Relaxed point defects in B (Pnnm)

Each is one defect in a periodic cell, named by the atoms that it adds and removes. Nearby atoms may have rearranged, and its site needn't be the most stable one. Unless it was free, the lattice is the bulk crystal's, which may come from another functional.

Mg in place of one B atom (B111Mg, charge -1), loosely relaxed in r2SCAN:
112
Lattice="10.0631 0 0 5.0315 -5.5995 -6.9355 5.0315 5.5995 -6.9355" pbc="T T T"
B 11.799 -0.506 -11.85
B 16.833 -0.525 -11.871
B 18.364 0.516 -11.885
B 13.342 0.55 -11.834
B 8.351 -1.224 -11.292
B 13.379 -1.213 -11.274
B 11.758 1.241 -11.271
B 16.783 1.228 -11.314
B 8.265 1.524 -10.465
B 9.204 -2.684 -10.434
B 14.241 -2.702 -10.398
B 11.823 -1.519 -10.421
B 16.878 -1.525 -10.443
B 10.875 -0.04 -10.412
B 14.256 0.046 -10.408
B 15.91 -0.046 -10.443
B 9.217 0.054 -10.433
B 13.317 1.52 -10.376
B 10.894 2.685 -10.381
B 15.948 2.681 -10.349
B 16.787 1.215 -9.565
B 8.349 -1.21 -9.541
B 13.378 -1.236 -9.546
B 11.753 1.225 -9.523
B 6.715 -0.586 -9.045
B 11.798 -0.532 -8.971
B 13.338 0.514 -8.951
B 8.304 0.581 -9.028
B 10.819 -3.307 -8.405
B 15.843 -3.326 -8.396
B 14.313 -2.299 -8.392
B 9.306 -2.235 -8.392
B 10.787 2.269 -8.372
B 15.846 2.295 -8.371
B 9.284 3.307 -8.385
B 14.313 3.334 -8.382
B 5.798 -1.605 -7.893
B 9.234 -4.006 -7.816
B 14.285 -4.044 -7.819
B 10.919 -1.582 -7.8
B 9.14 1.567 -7.84
B 14.275 1.601 -7.802
B 10.859 4.027 -7.812
B 5.826 4.069 -7.808
B 8.392 -5.475 -6.979
B 13.434 -5.473 -6.953
B 5.783 -4.303 -6.953
B 10.807 -4.324 -6.974
B 11.77 -2.883 -6.953
B 13.412 -2.765 -6.953
B 14.376 -1.27 -6.951
Mg 7.153 -0.13 -6.998
B 13.458 0.126 -6.976
B 11.726 2.756 -6.954
B 9.3 4.334 -6.961
B 11.725 5.479 -7.001
B 6.708 -2.785 -6.948
B 8.375 -2.711 -6.934
B 9.408 -1.306 -6.88
B 11.777 -0.127 -6.923
B 10.723 1.213 -6.891
B 5.718 1.368 -6.942
B 6.687 2.803 -6.933
B 8.343 2.886 -6.918
B 13.379 2.85 -6.945
B 14.324 4.329 -6.945
B 6.688 5.514 -6.938
B 9.183 0.254 -6.542
B 9.234 -4.037 -6.077
B 14.283 -4.041 -6.092
B 10.945 -1.624 -6.067
B 14.27 1.592 -6.076
B 5.823 4.072 -6.077
B 10.885 4.067 -6.09
B 5.802 -1.604 -6.017
B 9.262 1.744 -5.96
B 5.781 -3.332 -5.505
B 10.838 -3.344 -5.513
B 4.256 -2.3 -5.51
B 9.31 -2.319 -5.469
B 5.777 2.289 -5.512
B 10.855 2.361 -5.481
B 4.241 3.338 -5.502
B 9.297 3.381 -5.488
B 6.712 -0.607 -4.868
B 11.82 -0.534 -4.92
B 8.3 0.473 -4.925
B 13.358 0.525 -4.921
B 6.716 1.213 -4.358
B 11.768 1.235 -4.356
B 8.346 -1.284 -4.317
B 3.322 -1.231 -4.342
B 4.165 -2.696 -3.509
B 11.826 -1.523 -3.472
B 5.852 -0.052 -3.457
B 4.199 0.043 -3.467
B 9.221 0.031 -3.474
B 10.88 -0.045 -3.492
B 3.258 1.523 -3.479
B 8.293 1.502 -3.499
B 5.879 2.688 -3.501
B 9.212 -2.695 -3.41
B 6.792 -1.537 -3.435
B 10.915 2.699 -3.448
B 3.314 -1.233 -2.605
B 8.354 -1.235 -2.596
B 6.736 1.237 -2.626
B 11.76 1.231 -2.622
B 1.731 -0.519 -2.04
B 6.773 -0.521 -2.019
B 3.273 0.532 -2.04
B 8.309 0.512 -2.033

Mg in place of one B atom (B111Mg, charge +1), loosely relaxed in r2SCAN:
112
Lattice="10.0631 0 0 5.0315 -5.5995 -6.9355 5.0315 5.5995 -6.9355" pbc="T T T"
B 16.836 -0.513 -11.875
B 18.374 0.523 -11.876
B 11.793 -0.513 -11.849
B 13.333 0.537 -11.843
B 8.35 -1.223 -11.293
B 13.372 -1.217 -11.27
B 11.754 1.233 -11.273
B 16.788 1.23 -11.3
B 9.194 -2.684 -10.466
B 16.865 -1.527 -10.451
B 14.228 -2.684 -10.374
B 11.82 -1.521 -10.416
B 9.222 0.048 -10.427
B 10.873 -0.043 -10.409
B 14.255 0.049 -10.41
B 15.906 -0.043 -10.443
B 8.271 1.528 -10.448
B 13.309 1.523 -10.394
B 10.903 2.686 -10.426
B 15.945 2.683 -10.369
B 8.342 -1.22 -9.55
B 16.782 1.218 -9.563
B 13.376 -1.227 -9.539
B 11.751 1.226 -9.531
B 6.708 -0.585 -9.034
B 11.796 -0.528 -8.971
B 13.339 0.519 -8.959
B 8.299 0.552 -9.026
B 10.83 -3.329 -8.394
B 15.837 -3.323 -8.39
B 9.294 -2.268 -8.394
B 14.31 -2.297 -8.386
B 10.809 2.298 -8.403
B 15.832 2.3 -8.384
B 9.289 3.343 -8.394
B 14.305 3.34 -8.382
B 5.798 -1.598 -7.881
B 9.187 1.61 -7.867
B 9.234 -4.012 -7.819
B 14.279 -4.04 -7.81
B 10.908 -1.617 -7.822
B 14.27 1.596 -7.812
B 10.861 4.036 -7.813
B 5.828 4.051 -7.817
B 8.389 -5.473 -6.957
B 10.794 -4.333 -6.956
Mg 7.226 -0.146 -6.974
B 13.447 0.134 -6.951
B 9.301 4.337 -6.952
B 11.72 5.479 -6.954
B 13.432 -5.468 -6.941
B 5.775 -4.312 -6.947
B 11.762 -2.882 -6.949
B 6.7 -2.795 -6.944
B 13.408 -2.761 -6.946
B 8.363 -2.73 -6.933
B 9.405 -1.344 -6.917
B 14.368 -1.268 -6.946
B 11.738 -0.138 -6.913
B 10.77 1.283 -6.929
B 5.702 1.358 -6.947
B 6.698 2.762 -6.94
B 11.726 2.762 -6.94
B 13.384 2.847 -6.94
B 8.353 2.883 -6.941
B 14.33 4.325 -6.94
B 6.687 5.503 -6.936
B 9.39 0.264 -6.718
B 9.239 -4.029 -6.069
B 14.28 -4.039 -6.083
B 10.916 -1.636 -6.055
B 14.272 1.592 -6.069
B 5.827 4.05 -6.07
B 10.866 4.056 -6.083
B 5.801 -1.598 -6.018
B 9.219 1.712 -5.976
B 10.838 -3.352 -5.504
B 5.774 -3.327 -5.501
B 4.252 -2.299 -5.505
B 9.304 -2.316 -5.471
B 5.774 2.293 -5.5
B 10.839 2.341 -5.467
B 4.246 3.336 -5.5
B 9.298 3.385 -5.483
B 6.713 -0.593 -4.87
B 11.815 -0.529 -4.914
B 8.312 0.499 -4.883
B 13.352 0.521 -4.92
B 11.756 1.229 -4.356
B 3.322 -1.228 -4.344
B 8.34 -1.248 -4.322
B 6.721 1.212 -4.346
B 4.162 -2.687 -3.513
B 11.824 -1.525 -3.473
B 4.198 0.047 -3.47
B 5.85 -0.046 -3.453
B 9.228 0.033 -3.465
B 10.879 -0.047 -3.484
B 3.249 1.524 -3.486
B 8.286 1.521 -3.47
B 5.88 2.688 -3.49
B 9.199 -2.691 -3.433
B 6.798 -1.533 -3.436
B 10.905 2.694 -3.429
B 3.311 -1.226 -2.609
B 8.349 -1.23 -2.588
B 6.735 1.23 -2.61
B 11.757 1.23 -2.618
B 1.729 -0.519 -2.039
B 6.773 -0.521 -2.015
B 3.27 0.532 -2.04
B 8.317 0.522 -2.025

Mg in place of one B atom (B111Mg, charge +3), loosely relaxed in r2SCAN:
112
Lattice="10.0631 0 0 5.0315 -5.5995 -6.9355 5.0315 5.5995 -6.9355" pbc="T T T"
B 16.823 -0.523 -11.857
B 18.362 0.522 -11.865
B 11.782 -0.526 -11.84
B 13.32 0.52 -11.845
B 8.331 -1.231 -11.275
B 13.359 -1.232 -11.265
B 11.742 1.224 -11.272
B 16.781 1.221 -11.289
B 10.894 2.689 -10.471
B 9.177 -2.69 -10.417
B 14.212 -2.681 -10.366
B 11.807 -1.529 -10.404
B 16.85 -1.53 -10.42
B 9.213 0.039 -10.424
B 10.86 -0.048 -10.405
B 14.244 0.044 -10.41
B 15.893 -0.044 -10.43
B 8.265 1.531 -10.435
B 13.293 1.522 -10.407
B 15.931 2.677 -10.431
B 16.768 1.22 -9.554
B 8.334 -1.218 -9.539
B 13.365 -1.227 -9.531
B 11.737 1.228 -9.534
B 6.703 -0.544 -9.002
B 11.792 -0.53 -8.973
B 8.304 0.546 -9.019
B 13.317 0.515 -8.977
B 10.824 -3.357 -8.38
B 15.822 -3.302 -8.379
B 9.293 -2.306 -8.405
B 14.304 -2.283 -8.378
B 10.825 2.325 -8.418
B 15.816 2.277 -8.42
B 9.282 3.336 -8.398
B 14.293 3.339 -8.39
B 9.209 1.611 -7.885
B 9.224 -4.036 -7.809
B 14.274 -4.039 -7.803
B 10.91 -1.656 -7.827
B 5.786 -1.552 -7.848
B 14.201 1.572 -7.828
B 5.819 4.033 -7.818
B 10.86 4.035 -7.81
B 8.379 -5.482 -6.941
B 13.433 -5.455 -6.938
B 5.78 -4.309 -6.935
B 10.79 -4.347 -6.938
B 11.761 -2.903 -6.937
B 6.684 -2.77 -6.934
B 13.401 -2.762 -6.936
B 8.352 -2.739 -6.934
B 9.417 -1.39 -6.934
B 14.335 -1.256 -6.934
Mg 7.444 -0.204 -6.936
B 11.659 -0.187 -6.927
B 13.365 0.119 -6.941
B 9.66 0.199 -6.918
B 10.797 1.347 -6.936
B 5.585 1.451 -6.939
B 6.684 2.704 -6.938
B 8.355 2.819 -6.936
B 11.731 2.773 -6.935
B 13.386 2.865 -6.934
B 9.272 4.309 -6.936
B 14.336 4.306 -6.936
B 6.678 5.482 -6.931
B 11.705 5.454 -6.934
B 9.224 -4.037 -6.06
B 14.274 -4.04 -6.066
B 5.82 4.031 -6.055
B 10.859 4.036 -6.064
B 10.91 -1.658 -6.047
B 5.784 -1.554 -6.022
B 9.209 1.62 -5.979
B 14.203 1.57 -6.041
B 10.827 -3.363 -5.492
B 5.759 -3.306 -5.491
B 4.242 -2.288 -5.491
B 9.295 -2.314 -5.466
B 5.758 2.268 -5.455
B 10.828 2.325 -5.452
B 4.233 3.335 -5.48
B 9.283 3.337 -5.474
B 6.706 -0.542 -4.871
B 11.797 -0.527 -4.897
B 8.31 0.546 -4.851
B 13.321 0.518 -4.893
B 3.304 -1.228 -4.336
B 8.335 -1.22 -4.329
B 6.706 1.22 -4.322
B 11.736 1.228 -4.339
B 4.149 -2.682 -3.507
B 9.179 -2.69 -3.466
B 6.787 -1.529 -3.454
B 11.807 -1.529 -3.467
B 4.182 0.043 -3.459
B 10.861 -0.049 -3.466
B 3.23 1.522 -3.461
B 5.831 -0.044 -3.443
B 9.214 0.038 -3.446
B 8.267 1.531 -3.434
B 5.868 2.679 -3.425
B 10.894 2.689 -3.39
B 3.296 -1.233 -2.603
B 8.332 -1.232 -2.594
B 6.719 1.221 -2.586
B 11.742 1.223 -2.6
B 1.717 -0.529 -2.031
B 6.758 -0.527 -2.014
B 3.255 0.517 -2.026
B 8.298 0.517 -2.006

Mg in place of one B atom (B111Mg, atomic moments summing to 0.7 μB), loosely relaxed in r2SCAN:
112
Lattice="10.0631 0 0 5.0315 -5.5995 -6.9355 5.0315 5.5995 -6.9355" pbc="T T T"
B 16.835 -0.519 -11.877
B 18.369 0.52 -11.883
B 11.795 -0.508 -11.85
B 13.335 0.543 -11.84
B 8.35 -1.222 -11.293
B 13.375 -1.214 -11.274
B 11.754 1.238 -11.272
B 16.785 1.229 -11.311
B 16.87 -1.525 -10.451
B 8.265 1.527 -10.461
B 9.197 -2.682 -10.448
B 14.236 -2.692 -10.39
B 11.822 -1.518 -10.419
B 10.872 -0.04 -10.411
B 14.254 0.049 -10.411
B 15.905 -0.044 -10.449
B 9.217 0.053 -10.431
B 13.311 1.521 -10.386
B 10.896 2.684 -10.394
B 15.948 2.682 -10.363
B 16.782 1.218 -9.571
B 8.343 -1.21 -9.546
B 13.377 -1.231 -9.543
B 11.751 1.225 -9.525
B 6.707 -0.584 -9.046
B 11.796 -0.528 -8.97
B 13.338 0.516 -8.956
B 8.298 0.576 -9.03
B 10.825 -3.314 -8.399
B 15.842 -3.325 -8.395
B 14.315 -2.298 -8.391
B 9.298 -2.243 -8.385
B 10.786 2.275 -8.384
B 15.838 2.304 -8.381
B 9.292 3.32 -8.393
B 14.305 3.337 -8.382
B 5.802 -1.603 -7.889
B 9.235 -4.005 -7.82
B 14.283 -4.042 -7.816
B 10.912 -1.594 -7.808
B 9.149 1.565 -7.846
B 14.278 1.596 -7.809
B 10.86 4.029 -7.812
B 5.823 4.059 -7.815
B 8.39 -5.475 -6.971
B 5.78 -4.309 -6.952
B 10.8 -4.33 -6.968
B 11.768 -2.881 -6.953
B 13.414 -2.762 -6.952
B 14.379 -1.271 -6.951
Mg 7.196 -0.135 -7.001
B 13.46 0.122 -6.966
B 9.301 4.335 -6.963
B 11.72 5.477 -6.974
B 13.432 -5.47 -6.945
B 6.706 -2.794 -6.947
B 8.372 -2.721 -6.93
B 9.411 -1.321 -6.885
B 11.771 -0.124 -6.913
B 10.741 1.235 -6.9
B 5.715 1.364 -6.946
B 11.719 2.746 -6.945
B 6.693 2.784 -6.938
B 13.379 2.841 -6.942
B 8.349 2.888 -6.934
B 14.323 4.325 -6.943
B 6.688 5.506 -6.939
B 9.259 0.257 -6.561
B 9.239 -4.035 -6.074
B 14.283 -4.039 -6.089
B 10.935 -1.633 -6.058
B 14.277 1.589 -6.072
B 5.82 4.061 -6.073
B 10.877 4.061 -6.089
B 5.807 -1.602 -6.02
B 9.235 1.744 -5.967
B 10.843 -3.351 -5.513
B 5.778 -3.33 -5.504
B 4.257 -2.298 -5.509
B 9.31 -2.327 -5.468
B 5.775 2.298 -5.505
B 10.845 2.358 -5.469
B 4.241 3.337 -5.501
B 9.298 3.389 -5.487
B 6.71 -0.599 -4.87
B 11.821 -0.532 -4.919
B 8.313 0.478 -4.904
B 13.357 0.523 -4.921
B 6.722 1.211 -4.354
B 11.764 1.232 -4.356
B 8.339 -1.265 -4.317
B 3.325 -1.229 -4.343
B 4.164 -2.692 -3.504
B 11.828 -1.523 -3.475
B 4.199 0.046 -3.468
B 5.851 -0.046 -3.455
B 9.227 0.028 -3.466
B 10.881 -0.046 -3.489
B 3.253 1.525 -3.482
B 8.293 1.511 -3.489
B 5.88 2.69 -3.493
B 9.205 -2.693 -3.429
B 6.792 -1.535 -3.433
B 10.911 2.696 -3.446
B 3.315 -1.229 -2.607
B 8.348 -1.232 -2.589
B 6.739 1.234 -2.62
B 11.76 1.231 -2.621
B 1.731 -0.519 -2.041
B 6.771 -0.522 -2.016
B 3.272 0.533 -2.04
B 8.315 0.519 -2.03

Mg in place of one B atom (B111Mg, charge +2, atomic moments summing to 0.6 μB), loosely relaxed in r2SCAN:
112
Lattice="10.0631 0 0 5.0315 -5.5995 -6.9355 5.0315 5.5995 -6.9355" pbc="T T T"
B 16.822 -0.523 -11.861
B 18.363 0.52 -11.866
B 11.781 -0.524 -11.842
B 13.321 0.523 -11.842
B 8.336 -1.233 -11.282
B 13.359 -1.231 -11.266
B 11.743 1.225 -11.269
B 16.779 1.222 -11.286
B 10.893 2.689 -10.468
B 9.181 -2.69 -10.436
B 14.213 -2.686 -10.365
B 11.808 -1.527 -10.405
B 16.854 -1.531 -10.427
B 9.214 0.039 -10.424
B 10.862 -0.047 -10.402
B 14.246 0.043 -10.409
B 15.896 -0.048 -10.429
B 8.263 1.526 -10.434
B 13.297 1.52 -10.4
B 15.931 2.679 -10.402
B 8.335 -1.224 -9.544
B 13.367 -1.228 -9.532
B 11.741 1.228 -9.53
B 16.77 1.217 -9.549
B 6.704 -0.566 -9.006
B 11.795 -0.53 -8.97
B 8.301 0.54 -9.019
B 13.327 0.517 -8.968
B 10.821 -3.355 -8.382
B 15.821 -3.309 -8.377
B 9.287 -2.304 -8.403
B 14.3 -2.289 -8.376
B 10.823 2.324 -8.413
B 15.826 2.287 -8.394
B 9.281 3.339 -8.393
B 14.298 3.333 -8.377
B 5.789 -1.566 -7.853
B 9.206 1.617 -7.883
B 9.221 -4.031 -7.809
B 14.266 -4.036 -7.799
B 10.903 -1.651 -7.825
B 14.234 1.58 -7.815
B 5.817 4.036 -7.81
B 10.853 4.034 -7.808
B 8.375 -5.49 -6.941
B 13.421 -5.472 -6.938
B 5.764 -4.31 -6.936
B 10.781 -4.344 -6.938
B 11.755 -2.899 -6.937
B 6.684 -2.786 -6.935
B 13.396 -2.761 -6.936
B 8.346 -2.74 -6.934
B 9.403 -1.383 -6.933
B 14.336 -1.259 -6.935
Mg 7.374 -0.151 -6.937
B 11.667 -0.18 -6.927
B 13.383 0.13 -6.94
B 9.623 0.207 -6.917
B 10.793 1.34 -6.936
B 5.659 1.379 -6.938
B 6.689 2.749 -6.936
B 8.344 2.826 -6.936
B 11.734 2.777 -6.935
B 13.382 2.853 -6.934
B 9.279 4.311 -6.936
B 14.329 4.324 -6.934
B 6.674 5.497 -6.931
B 11.703 5.468 -6.934
B 9.222 -4.033 -6.06
B 14.266 -4.036 -6.07
B 14.235 1.578 -6.054
B 5.818 4.035 -6.062
B 10.853 4.035 -6.066
B 10.903 -1.654 -6.048
B 5.79 -1.567 -6.02
B 9.207 1.626 -5.982
B 10.824 -3.361 -5.491
B 5.759 -3.312 -5.493
B 4.24 -2.293 -5.495
B 9.291 -2.312 -5.466
B 5.766 2.281 -5.478
B 10.827 2.323 -5.458
B 4.238 3.329 -5.493
B 9.283 3.34 -5.478
B 6.707 -0.564 -4.867
B 11.799 -0.527 -4.9
B 8.306 0.54 -4.852
B 13.331 0.52 -4.902
B 3.305 -1.229 -4.336
B 8.334 -1.226 -4.323
B 6.707 1.217 -4.326
B 11.741 1.228 -4.344
B 4.15 -2.687 -3.511
B 11.808 -1.528 -3.466
B 4.184 0.042 -3.461
B 10.863 -0.048 -3.469
B 3.234 1.52 -3.469
B 5.869 2.68 -3.452
B 9.182 -2.691 -3.447
B 6.79 -1.531 -3.447
B 5.834 -0.048 -3.443
B 9.215 0.038 -3.447
B 8.264 1.526 -3.437
B 10.894 2.69 -3.395
B 3.297 -1.232 -2.602
B 8.335 -1.234 -2.586
B 6.717 1.221 -2.59
B 11.744 1.225 -2.604
B 1.716 -0.527 -2.029
B 6.757 -0.527 -2.011
B 3.256 0.52 -2.029
B 8.299 0.517 -2.005
